Relaxed structures: Fm-3m ScSe(100) on Imma Zn2SnO4(001) [spinel (100)]

5 cells of ScSe(100) on 2 of Zn2SnO4(001), with [031] along [110]; the film is strained by +2.3% and −1.9% in the plane and +0.2% along its normal. The learned potential PET-MAD placed the film on the substrate, for up to three pairs of terminations. DFT then relaxed up to 6 Å on each side of the interface, with the rest of the substrate held and the rest of the film rigid, and the same atoms of each slab alone.

The interface (96 O, 25 Sc, 25 Se, 24 Sn and 48 Zn atoms), relaxed in r2SCAN+rVV10:
218
Lattice="5.9844 6.236 0 -5.9844 6.236 0 0 0 51.84" pbc="T T F"
Zn -3.006 4.676 6.74
Zn 2.978 4.676 6.74
O -0.004 0.123 6.989
O -0.002 2.992 6.99
O -0.004 6.359 6.989
O -0.002 9.228 6.99
Zn -1.316 1.558 7.125
Zn 1.309 1.557 7.131
Zn -1.316 7.794 7.125
Zn 1.309 7.793 7.131
O -2.995 6.438 7.179
O 2.989 6.438 7.179
O -2.995 9.149 7.177
O 2.989 9.149 7.177
Zn -0.003 4.676 7.855
Zn -0.003 10.912 7.855
O -4.354 4.675 9.215
O -1.631 4.677 9.218
O 1.63 4.675 9.215
O 4.353 4.677 9.218
Sn -2.993 6.254 9.289
Sn 2.992 6.254 9.289
O -4.377 7.794 9.291
O -1.608 7.794 9.292
O 1.607 7.794 9.291
O 4.376 7.794 9.292
Sn -2.992 9.334 9.288
Sn 2.992 9.334 9.288
Zn 0.001 1.558 10.489
Zn 0.001 7.794 10.489
O -2.993 3.232 11.321
O 2.992 3.232 11.321
O -2.993 6.123 11.321
O 2.992 6.123 11.321
Zn -4.488 4.677 11.415
Zn -1.496 4.677 11.415
Zn 1.496 4.677 11.415
Zn 4.488 4.677 11.415
O 0 3.224 11.542
O 0 6.13 11.542
O 0 9.46 11.542
O 0 12.366 11.542
Zn -2.992 7.795 12.358
Zn 2.992 7.795 12.358
Sn 0 0 13.58
O -1.399 1.559 13.586
O 1.399 1.559 13.586
Sn 0 3.118 13.58
O -1.399 4.677 13.575
O 1.399 4.677 13.575
Sn 0 6.236 13.58
O -1.399 7.795 13.586
O 1.399 7.795 13.586
Sn 0 9.354 13.58
O -1.399 10.913 13.575
O 1.399 10.913 13.575
Zn -2.992 4.677 14.802
Zn 2.992 4.677 14.802
O 0 0.106 15.618
O 0 3.013 15.618
O 0 6.341 15.618
O 0 9.248 15.618
Zn -1.496 1.559 15.745
Zn 1.496 1.559 15.745
Zn -1.496 7.795 15.745
Zn 1.496 7.795 15.745
O -2.992 6.341 15.872
O 2.992 6.341 15.872
O -2.992 9.248 15.872
O 2.992 9.248 15.872
Zn 0 4.677 16.688
Zn 0 10.913 16.688
Sn -2.992 3.118 17.91
Sn 2.992 3.118 17.91
O -4.391 4.677 17.916
O -1.593 4.677 17.916
O 1.593 4.677 17.916
O 4.391 4.677 17.916
Sn -2.992 6.236 17.91
Sn 2.992 6.236 17.91
O -4.391 7.795 17.904
O -1.593 7.795 17.904
O 1.593 7.795 17.904
O 4.391 7.795 17.904
Zn 0 1.559 19.132
Zn 0 7.795 19.132
O -2.992 3.224 19.948
O 2.992 3.224 19.948
O -2.992 6.13 19.948
O 2.992 6.13 19.948
Zn -4.488 4.677 20.075
Zn -1.496 4.677 20.075
Zn 1.496 4.677 20.075
Zn 4.488 4.677 20.075
O 0 3.224 20.202
O 0 6.13 20.202
O 0 9.46 20.202
O 0 12.366 20.202
Zn -2.992 7.795 21.018
Zn 2.992 7.795 21.018
Sn 0 0 22.24
O -1.399 1.559 22.246
O 1.399 1.559 22.246
Sn 0 3.118 22.24
O -1.399 4.677 22.234
O 1.399 4.677 22.234
Sn 0 6.236 22.24
O -1.399 7.795 22.246
O 1.399 7.795 22.246
Sn 0 9.354 22.24
O -1.399 10.913 22.234
O 1.399 10.913 22.234
Zn -2.992 4.677 23.462
Zn 2.992 4.677 23.462
O 0 0.106 24.278
O 0 3.013 24.278
O 0 6.341 24.278
O 0 9.248 24.278
Zn -1.496 1.559 24.405
Zn 1.496 1.559 24.405
Zn -1.496 7.795 24.405
Zn 1.496 7.795 24.405
O -2.992 6.341 24.532
O 2.992 6.341 24.532
O -2.992 9.248 24.532
O 2.992 9.248 24.532
Zn 0 4.677 25.348
Zn 0 10.913 25.348
Sn 2.944 3.146 26.541
O 4.379 4.701 26.535
Sn 2.975 9.344 26.548
O -4.388 4.668 26.598
O -1.588 4.654 26.585
O 1.567 4.724 26.595
Sn -2.992 6.237 26.588
Sn 2.985 6.254 26.573
O -4.41 7.803 26.593
O -1.624 7.819 26.561
O 1.578 7.79 26.579
O 4.407 7.796 26.614
Zn -0.039 7.797 27.796
Zn 0.034 1.563 27.888
O 3.005 3.35 28.539
O -2.944 3.166 28.576
Zn -1.366 4.465 28.638
O 3.022 6.13 28.648
O -2.997 6.158 28.621
Zn -1.407 10.899 28.58
Zn 1.478 4.838 28.827
Zn 1.567 10.821 28.79
O -0.14 6.121 28.873
O -0.042 9.468 28.895
O 0.046 12.274 28.892
O 0.26 3.231 29.084
Zn -3.074 7.935 29.526
Zn 3.261 7.765 29.712
O -1.076 1.483 30.798
O -1.607 4.297 30.756
Sn -0.898 6.289 30.827
Sn -5.766 6.221 30.91
O 1.493 10.833 30.935
Sn -0.16 9.216 31.003
O -4.256 7.491 31.056
O -2.276 9.04 31.106
Sn 0.156 3.132 31.196
O 0.965 5.571 31.324
O 2.385 8.23 31.437
O -0.945 11.167 31.89
Sc -3.032 3.787 32.033
Sc 1.556 6.905 32.608
Sc -2.901 8.025 32.556
Sc -1.134 11.259 33.85
Se 2.35 4.017 34.039
Se -1.415 4.993 33.987
Se -4.8 6.473 34.025
Se -0.193 8.675 34.027
Se 3.69 7.509 34.123
Sc -0.01 2.74 34.213
Sc -1.304 5.075 36.643
Sc 2.337 3.825 36.729
Se 4.76 5.073 36.744
Sc -4.816 6.345 36.728
Sc -0.051 8.761 36.716
Se -0.063 2.6 36.835
Se 1.128 6.302 36.767
Se -2.454 7.582 36.772
Sc 3.521 7.603 36.762
Se 2.306 10.059 36.763
Sc -0.062 2.58 39.498
Sc -3.652 3.827 39.498
Se 2.332 3.827 39.498
Se -1.258 5.074 39.498
Sc 4.726 5.074 39.498
Se -4.849 6.321 39.498
Sc 1.135 6.321 39.498
Sc -2.455 7.568 39.498
Se 3.529 7.568 39.498
Se -0.062 8.816 39.498
Se -0.066 2.567 42.147
Se -3.657 3.814 42.147
Se 4.721 5.061 42.147
Se 1.13 6.309 42.147
Se -2.46 7.556 42.147
Sc 2.328 3.814 42.288
Sc -1.262 5.061 42.288
Sc -4.853 6.309 42.288
Sc 3.525 7.556 42.288
Sc -0.066 8.803 42.288
Sc -0.067 2.568 44.713
Sc -3.658 3.815 44.713
Sc 4.72 5.062 44.713
Sc 1.129 6.309 44.713
Sc -2.461 7.557 44.713
Se 2.326 3.814 45.068
Se -1.264 5.061 45.068
Se -4.855 6.308 45.068
Se 3.523 7.555 45.068
Se -0.067 8.803 45.068

The strained slab of Fm-3m ScSe(100) alone (25 Sc and 25 Se atoms), relaxed in r2SCAN+rVV10:
50
Lattice="5.9844 6.236 0 -5.9844 6.236 0 0 0 25.6" pbc="T T F"
Se 2.323 3.831 7.122
Se -1.268 5.078 7.122
Se -4.858 6.325 7.122
Se 3.52 7.572 7.122
Se -0.071 8.819 7.122
Sc -0.071 2.583 7.576
Sc -3.662 3.831 7.576
Sc 4.717 5.078 7.576
Sc 1.126 6.325 7.576
Sc -2.465 7.573 7.576
Sc 2.324 3.834 9.906
Sc -1.267 5.082 9.907
Sc -4.858 6.329 9.906
Sc 3.521 7.575 9.907
Sc -0.07 8.824 9.907
Se -0.07 2.588 10.152
Se -3.66 3.834 10.152
Se 4.718 5.082 10.152
Se 1.127 6.329 10.152
Se -2.463 7.576 10.152
Sc -0.068 2.594 12.807
Sc -3.659 3.841 12.807
Se 2.326 3.841 12.807
Se -1.265 5.088 12.807
Sc 4.719 5.088 12.807
Se -4.856 6.335 12.807
Sc 1.129 6.335 12.807
Sc -2.462 7.582 12.807
Se 3.523 7.582 12.807
Se -0.068 8.829 12.807
Se -0.073 2.581 15.456
Se -3.663 3.828 15.456
Se 4.715 5.075 15.456
Se 1.124 6.323 15.456
Se -2.467 7.57 15.456
Sc 2.322 3.828 15.597
Sc -1.269 5.075 15.597
Sc -4.859 6.322 15.597
Sc 3.519 7.57 15.597
Sc -0.072 8.817 15.597
Sc -0.074 2.582 18.022
Sc -3.665 3.829 18.022
Sc 4.713 5.076 18.022
Sc 1.123 6.324 18.022
Sc -2.468 7.571 18.022
Se 2.32 3.828 18.377
Se -1.271 5.075 18.377
Se -4.862 6.322 18.377
Se 3.517 7.569 18.377
Se -0.074 8.816 18.377

The interface (96 O, 25 Sc, 25 Se, 24 Sn and 48 Zn atoms), relaxed in r2SCAN+rVV10:
218
Lattice="5.9844 6.236 0 -5.9844 6.236 0 0 0 51.2" pbc="T T F"
O -1.34 4.676 6.522
O 1.336 4.676 6.525
O -1.34 10.912 6.522
O 1.336 10.912 6.525
O -1.321 1.557 6.587
O 1.316 1.557 6.588
O -1.321 7.793 6.587
O 1.316 7.793 6.588
Sn -0.002 3.121 6.734
Sn -0.002 6.23 6.734
Sn -0.002 9.357 6.734
Sn -0.001 12.466 6.734
Zn -2.993 4.674 7.702
Zn 2.992 4.674 7.702
O -0.005 0.104 8.741
O -0.004 3.012 8.741
O -0.005 6.34 8.741
Zn -4.465 7.793 8.734
Zn -1.53 7.794 8.729
Zn 1.52 7.793 8.734
Zn 4.455 7.794 8.729
O -0.004 9.248 8.741
O -2.996 6.318 8.855
O 2.989 6.318 8.855
O -2.996 9.268 8.856
O 2.988 9.268 8.856
Zn 0 4.676 9.767
Zn -0.001 10.912 9.767
Sn -2.992 3.117 10.906
O -4.382 4.675 10.947
O -1.604 4.677 10.947
O 1.602 4.675 10.947
O 4.38 4.677 10.947
Sn -2.993 6.235 10.906
Sn 2.992 6.235 10.906
O -4.384 7.794 10.901
O -1.602 7.793 10.902
O 1.601 7.794 10.901
O 4.383 7.793 10.902
Sn -2.992 9.353 10.906
Zn 0 1.559 12.13
Zn 0 7.795 12.13
O -2.992 3.224 12.946
O 2.992 3.224 12.946
O -2.992 6.13 12.946
O 2.992 6.13 12.946
Zn -4.488 4.677 13.073
Zn -1.496 4.677 13.073
Zn 1.496 4.677 13.073
Zn 4.488 4.677 13.073
O 0 3.224 13.2
O 0 6.13 13.2
O 0 9.46 13.2
O 0 12.366 13.2
Zn -2.992 7.795 14.016
Zn 2.992 7.795 14.016
Sn 0 0 15.238
O -1.399 1.559 15.244
O 1.399 1.559 15.244
Sn 0 3.118 15.238
O -1.399 4.677 15.232
O 1.399 4.677 15.232
Sn 0 6.236 15.238
O -1.399 7.795 15.244
O 1.399 7.795 15.244
Sn 0 9.354 15.238
O -1.399 10.913 15.232
O 1.399 10.913 15.232
Zn -2.992 4.677 16.46
Zn 2.992 4.677 16.46
O 0 0.106 17.276
O 0 3.013 17.276
O 0 6.341 17.276
O 0 9.248 17.276
Zn -1.496 1.559 17.403
Zn 1.496 1.559 17.403
Zn -1.496 7.795 17.403
Zn 1.496 7.795 17.403
O -2.992 6.341 17.53
O 2.992 6.341 17.53
O -2.992 9.248 17.53
O 2.992 9.248 17.53
Zn 0 4.677 18.346
Zn 0 10.913 18.346
Sn -2.992 3.118 19.568
Sn 2.992 3.118 19.568
O -4.391 4.677 19.573
O -1.593 4.677 19.573
O 1.593 4.677 19.573
O 4.391 4.677 19.573
Sn -2.992 6.236 19.568
Sn 2.992 6.236 19.568
O -4.391 7.795 19.562
O -1.593 7.795 19.562
O 1.593 7.795 19.562
O 4.391 7.795 19.562
Zn 0 1.559 20.79
Zn 0 7.795 20.79
O -2.992 3.224 21.606
O 2.992 3.224 21.606
O -2.992 6.13 21.606
O 2.992 6.13 21.606
Zn -4.488 4.677 21.733
Zn -1.496 4.677 21.733
Zn 1.496 4.677 21.733
Zn 4.488 4.677 21.733
O 0 3.224 21.86
O 0 6.13 21.86
O 0 9.46 21.86
O 0 12.366 21.86
Zn -2.992 7.795 22.676
Zn 2.992 7.795 22.676
Sn 0 0 23.898
O -1.399 1.559 23.903
O 1.399 1.559 23.903
Sn 0 3.118 23.898
O -1.399 4.677 23.892
O 1.399 4.677 23.892
Sn 0 6.236 23.898
O -1.399 7.795 23.903
O 1.399 7.795 23.903
Sn 0 9.354 23.898
O -1.399 10.913 23.892
O 1.399 10.913 23.892
Zn -2.992 4.677 25.12
Zn 2.992 4.677 25.12
O -0.005 0.092 25.934
O -0.001 3.024 25.934
O 0.011 6.356 25.939
O 0.008 9.227 25.937
Zn -4.48 7.785 26.039
Zn -1.541 7.791 26.024
Zn 1.546 7.803 26.024
Zn -1.473 1.573 26.057
O -2.996 6.296 26.194
O 3.032 6.335 26.187
O -3.006 9.279 26.188
O 3.03 9.266 26.223
Zn -0.009 4.692 26.993
Zn -0.008 10.89 26.99
O -4.399 7.771 28.116
O -1.692 7.78 28.129
Sn 2.919 3.117 28.231
Sn -3.049 6.201 28.235
Sn 3.069 6.2 28.207
O 1.701 7.785 28.161
Sn -2.938 3.13 28.263
O -4.43 4.627 28.279
O 4.409 4.616 28.28
O -1.565 4.695 28.312
O 1.559 4.711 28.275
O 4.428 7.794 28.255
Zn -0.006 7.814 29
Zn -0.064 1.522 29.542
O 3.031 6.078 30.237
O 2.904 3.171 30.288
O -2.952 3.265 30.322
O -3.127 6.037 30.306
Zn 1.402 4.965 30.412
O -0.146 6.391 30.382
O -0.04 9.242 30.392
Zn 1.339 10.768 30.433
Zn -1.455 4.797 30.482
Zn -1.566 10.697 30.503
Zn -4.107 7.72 30.918
Zn 2.57 7.778 31.275
O 0.115 3.926 31.401
O -0.171 11.698 31.413
Sc -0.244 7.817 31.711
Sc 0.611 3.545 33.185
Sc 5.578 5.824 33.239
Se -4.035 7.188 33.513
Se -1.668 2.174 33.595
Se 3.081 4.714 33.614
Se -0.503 5.962 33.749
Se 0.73 9.631 33.731
Sc -2.875 4.674 33.935
Sc 1.942 7.16 33.914
Sc -1.713 2.234 36.341
Se 0.742 3.413 36.339
Se 5.528 5.937 36.337
Sc -3.995 7.126 36.315
Sc 3.135 4.666 36.355
Sc -0.483 5.942 36.397
Se -1.651 8.43 36.396
Sc 0.778 9.635 36.401
Se -2.855 4.683 36.5
Se 1.943 7.145 36.511
Se -1.653 2.183 39.141
Sc 0.74 3.43 39.141
Sc -2.85 4.678 39.141
Se 3.134 4.678 39.141
Se -0.457 5.925 39.141
Sc 5.528 5.925 39.141
Se -4.047 7.172 39.141
Sc 1.937 7.172 39.141
Sc -1.653 8.419 39.141
Se 0.74 9.666 39.141
Se 0.735 3.418 41.79
Se -2.855 4.665 41.79
Se 5.523 5.912 41.79
Se 1.932 7.159 41.79
Se -1.658 8.406 41.79
Sc -1.657 2.17 41.931
Sc 3.13 4.665 41.931
Sc -0.46 5.912 41.931
Sc -4.051 7.159 41.931
Sc 0.736 9.654 41.931
Sc 0.734 3.419 44.356
Sc -2.856 4.666 44.356
Sc 5.522 5.913 44.356
Sc 1.931 7.16 44.356
Sc -1.659 8.407 44.356
Se -1.659 2.17 44.71
Se 3.128 4.664 44.71
Se -0.462 5.912 44.71
Se -4.053 7.159 44.71
Se 0.734 9.653 44.71
